Relaxed structures from a DFT study of interstitial H in amorphous In-Zn oxide (In:Zn = 1:5)

They can include metastable forms and reference structures, such as a clean host or a free molecule. Learned potentials proposed many of the starting structures, and made any amorphous part.

A periodic cell (HIn12O78Zn60, charge -1), relaxed in r2SCAN:
151
Lattice="12.3083 0 0 0 12.3083 0 0 0 12.3083" pbc="T T T"
O 10.912 2.816 0.004
O 5.601 7.124 0.076
O 0.479 0.249 0.176
Zn 7.497 6.283 0.219
Zn 8.695 10.914 0.196
Zn 6.339 0.098 0.254
O 9.569 5.553 0.366
Zn 6.34 3.023 0.486
Zn 9.448 1.884 0.866
Zn 3.218 10.179 0.944
O 0.388 6.844 0.957
Zn 11.313 11.624 1.036
O 3.189 1.324 1.055
O 3.095 8.106 1.131
O 4.918 10.902 1.226
O 4.911 3.964 1.36
O 7.921 2.845 1.59
In 0.706 8.813 1.552
In 2.314 6.098 1.715
Zn 1.546 0.501 1.796
Zn 4.925 7.702 1.794
Zn 8.658 4.537 1.943
In 11.087 5.952 1.903
O 9.906 7.828 1.928
Zn 6.556 10.346 2.011
O 6.285 0.671 2.135
Zn 3.345 3.05 2.073
O 8.439 10.579 2.138
O 10.409 0.732 2.156
O 7.365 5.937 2.304
O 11.871 10.294 2.409
O 1.883 4.237 2.53
O 2.55 11.219 2.586
In 4.385 0.094 2.713
O 10.367 4.08 2.748
Zn 5.628 5.013 2.834
Zn 8.006 7.662 2.911
O 6.241 8.637 2.9
O 4.151 6.307 3.001
Zn 10.033 9.519 2.951
Zn 11.307 2.198 3.128
Zn 6.999 2.137 3.181
Zn 9.017 12.121 3.208
O 1.486 8.169 3.405
O 0.618 0.981 3.514
O 3.732 1.878 3.753
O 11.988 5.852 3.86
Zn 2.243 9.917 3.978
Zn 12.031 11.563 3.993
O 6.08 3.602 4.114
Zn 1.279 4.643 4.279
O 10.22 11.007 4.346
O 8.084 1.002 4.38
Zn 3.17 7.177 4.396
O 8.81 8.469 4.498
O 5.33 11.333 4.525
Zn 10.61 4.65 4.637
Zn 5.559 9.334 4.589
Zn 0.362 7.391 4.806
O 3.638 8.971 4.894
O 10.911 2.698 4.993
In 2.106 1.34 5.119
Zn 4.791 2.521 5.271
O 1.036 10.789 5.333
Zn 6.916 12.152 5.426
O 1.955 6.147 5.458
Zn 9.238 1.978 5.577
O 1.5 3.282 5.606
H 1.641 11.462 5.7
Zn 6.41 4.408 5.841
Zn 8.379 7.178 5.797
O 11.701 8.598 5.917
O 9.918 5.826 5.977
In 9.779 9.775 5.977
Zn 4.114 11.982 5.992
O 8.004 3.346 6.306
O 5.699 1.146 6.439
O 5.799 8.661 6.426
Zn 12.157 2.674 6.486
O 4.535 4.01 6.593
O 7.18 5.962 6.619
O 7.97 10.939 6.58
Zn 2.831 5.01 6.788
Zn 3.789 8.896 6.828
Zn 10.93 7.187 7.021
Zn 0.394 9.876 7.115
O 11.043 10.967 7.282
O 9.203 1.274 7.409
Zn 5.815 7.015 7.446
O 9.233 8.145 7.425
O 0.804 1.272 7.458
In 8.954 4.727 7.495
Zn 7.269 1.926 7.561
O 3.737 6.929 7.634
Zn 6.501 10.059 7.551
O 10.921 3.741 7.689
O 4.608 10.983 7.708
O 2.168 9.372 7.841
Zn 9.293 11.747 7.869
O 0.053 6.75 8.147
Zn 1.854 7.481 8.278
Zn 4.995 0.508 8.382
O 1.847 4.258 8.38
Zn 12.288 4.83 8.427
Zn 12.158 12.238 8.474
Zn 4.678 3.639 8.569
Zn 10.278 2.24 8.694
Zn 1.945 2.252 8.666
O 6.617 3.428 8.791
O 6.81 0.528 9.081
O 3.855 1.889 9.052
Zn 3.332 10.339 9.233
O 6.373 6.873 9.344
O 7.15 9.443 9.26
O 8.983 5.562 9.412
In 8.605 7.757 9.413
Zn 4.292 6.823 9.562
O 0.28 10.716 9.577
Zn 6.972 5.064 9.802
O 9.406 11.338 9.75
O 11.421 1.181 9.851
O 4.184 4.936 9.974
Zn 7.459 11.252 9.966
O 8.997 2.68 10.176
O 1.765 6.999 10.215
Zn 12.076 6.987 10.208
Zn 10.902 10.126 10.249
Zn 7.087 2.139 10.258
O 4.124 8.725 10.256
O 12.028 4.993 10.424
O 10.583 8.145 10.4
In 2.015 4.763 10.521
O 3.081 11.741 10.554
Zn 9.726 0.757 10.705
O 1.794 2.573 10.735
In 6.131 8.703 11.034
In 10.095 4.317 11.064
Zn 1.239 11.329 11.115
In 3.536 1.375 11.222
Zn 0.083 1.942 11.465
O 8.095 7.886 11.513
Zn 2.654 8.126 11.501
O 5.655 1.651 11.556
O 6.785 4.639 11.668
O 6.877 10.625 11.759
Zn 4.825 5.214 11.98
O 8.456 0.528 12.121
O 1.601 9.745 12.211
O 10.465 10.232 12.226
O 2.91 5.335 12.255
Zn 9.855 8.26 12.304

A periodic cell (HIn12O78Zn60, charge -1), relaxed in HSE06:
151
Lattice="12.3083 0 0 0 12.3083 0 0 0 12.3083" pbc="T T T"
O 10.902 2.8 0.001
O 5.59 7.132 0.059
O 0.473 0.24 0.172
Zn 7.482 6.28 0.21
Zn 8.663 10.934 0.217
Zn 6.289 0.08 0.251
O 9.593 5.553 0.356
Zn 6.333 3.015 0.488
Zn 9.429 1.874 0.864
O 3.185 1.325 1.039
O 0.4 6.851 0.998
Zn 3.231 10.178 0.961
Zn 11.312 11.611 1.03
O 3.091 8.101 1.141
O 4.926 10.918 1.233
O 4.911 3.969 1.354
O 7.916 2.853 1.593
In 0.74 8.81 1.573
In 2.325 6.081 1.691
Zn 1.552 0.492 1.779
Zn 4.932 7.69 1.788
Zn 8.666 4.543 1.916
In 11.089 5.965 1.912
O 9.901 7.82 1.924
O 6.271 0.681 2.132
O 10.403 0.73 2.149
Zn 3.344 3.05 2.054
Zn 6.542 10.367 2.076
O 8.428 10.586 2.152
O 7.365 5.944 2.288
O 11.876 10.278 2.395
O 1.893 4.246 2.524
O 2.566 11.223 2.591
In 4.383 0.109 2.711
O 10.368 4.109 2.741
Zn 5.635 5.006 2.83
Zn 8.002 7.666 2.909
O 6.232 8.637 2.91
Zn 10.032 9.516 2.943
O 4.146 6.3 2.984
Zn 11.304 2.195 3.12
Zn 7.004 2.137 3.183
Zn 9.036 12.12 3.223
O 1.492 8.204 3.428
O 0.615 0.97 3.493
O 3.742 1.884 3.738
O 11.997 5.854 3.859
Zn 2.26 9.94 4.004
Zn 12.037 11.549 3.979
O 6.086 3.607 4.124
Zn 1.303 4.646 4.279
O 10.23 10.993 4.347
O 8.087 1.002 4.382
Zn 3.162 7.191 4.363
O 8.816 8.466 4.5
O 5.347 11.328 4.509
Zn 10.626 4.653 4.633
Zn 5.557 9.326 4.608
Zn 0.374 7.384 4.806
O 3.643 8.969 4.908
O 10.898 2.697 4.979
In 2.11 1.338 5.069
Zn 4.787 2.535 5.271
O 1.034 10.799 5.339
O 1.978 6.144 5.447
Zn 6.918 12.155 5.427
Zn 9.232 1.985 5.587
O 1.48 3.246 5.568
H 1.612 11.483 5.712
Zn 8.406 7.178 5.809
Zn 6.418 4.403 5.858
O 11.7 8.591 5.916
O 9.935 5.83 5.982
In 9.783 9.771 5.972
Zn 4.124 11.984 5.978
O 8.015 3.358 6.33
O 5.699 1.149 6.436
O 5.794 8.66 6.444
Zn 12.155 2.653 6.469
O 4.543 4.018 6.602
O 7.192 5.965 6.609
O 7.974 10.929 6.572
Zn 2.872 5.072 6.818
Zn 3.783 8.876 6.836
Zn 10.933 7.201 7.036
Zn 0.389 9.873 7.104
O 11.034 10.955 7.279
O 9.204 1.276 7.413
Zn 5.836 7.015 7.449
O 9.237 8.152 7.436
O 0.786 1.269 7.475
In 8.977 4.739 7.484
Zn 7.274 1.932 7.573
O 3.732 6.928 7.65
Zn 6.505 10.058 7.556
O 10.931 3.744 7.677
O 4.608 10.992 7.706
O 2.165 9.376 7.848
Zn 9.288 11.746 7.857
O 0.054 6.751 8.157
Zn 1.848 7.503 8.32
Zn 5.006 0.514 8.376
O 1.855 4.267 8.376
Zn 12.295 4.83 8.426
Zn 12.137 12.237 8.489
Zn 4.675 3.627 8.58
Zn 1.944 2.256 8.654
Zn 10.276 2.256 8.692
O 6.606 3.412 8.805
O 6.814 0.518 9.083
O 3.848 1.878 9.052
Zn 3.348 10.349 9.231
O 6.375 6.86 9.341
O 7.153 9.43 9.263
O 8.984 5.566 9.39
In 8.602 7.748 9.414
Zn 4.311 6.82 9.566
O 0.262 10.716 9.59
O 9.4 11.345 9.739
Zn 6.992 5.049 9.798
O 11.406 1.188 9.851
O 4.177 4.935 9.974
Zn 7.465 11.241 9.976
O 8.997 2.701 10.174
O 1.755 6.995 10.237
Zn 12.061 6.971 10.206
Zn 7.083 2.122 10.263
O 4.131 8.725 10.263
Zn 10.881 10.125 10.255
O 12.022 4.981 10.422
O 10.571 8.14 10.398
In 2.02 4.759 10.51
O 3.077 11.745 10.558
Zn 9.71 0.762 10.69
O 1.795 2.579 10.734
In 6.136 8.702 11.029
In 10.106 4.304 11.076
Zn 1.241 11.312 11.118
In 3.523 1.375 11.211
Zn 0.079 1.933 11.459
O 8.086 7.875 11.501
Zn 2.656 8.134 11.505
O 5.634 1.647 11.555
O 6.786 4.632 11.664
O 6.86 10.617 11.753
Zn 4.825 5.206 11.972
O 8.436 0.537 12.103
O 2.904 5.32 12.241
O 1.611 9.742 12.231
O 10.425 10.239 12.227
Zn 9.84 8.263 12.299
